Relaxed point defects in ZrPd3 (P63/mmc)

Each is one defect in a periodic cell, named by the atoms that it adds and removes. Nearby atoms may have rearranged, and its site needn't be the most stable one. Unless it was free, the lattice is the bulk crystal's, which may come from another functional.

One interstitial C atom (CPd12Zr4), relaxed in r2SCAN with the lattice free:
17
Lattice="-2.8251 -4.9963 0.0284 -5.6501 0 0 0 0.054 -9.4303" pbc="T T T"
Pd -7.019 -4.089 -7.116
Pd -4.28 -4.089 -7.116
Pd -5.65 -1.603 -7.083
Zr -2.825 -1.516 -7.124
C -2.825 -3.276 -5.833
Pd -5.65 -4.93 -4.629
Pd -4.266 -2.412 -4.569
Pd -1.384 -2.412 -4.569
Zr -5.65 -0.044 -4.606
Zr -5.65 -3.319 -2.296
Pd -2.825 -3.313 -2.273
Pd -4.198 -0.838 -2.301
Pd -1.452 -0.838 -2.301
Pd -5.65 -4.936 0.014
Pd -4.238 -2.463 0.005
Pd -1.411 -2.463 0.005
Zr -5.65 -0.004 -0.015
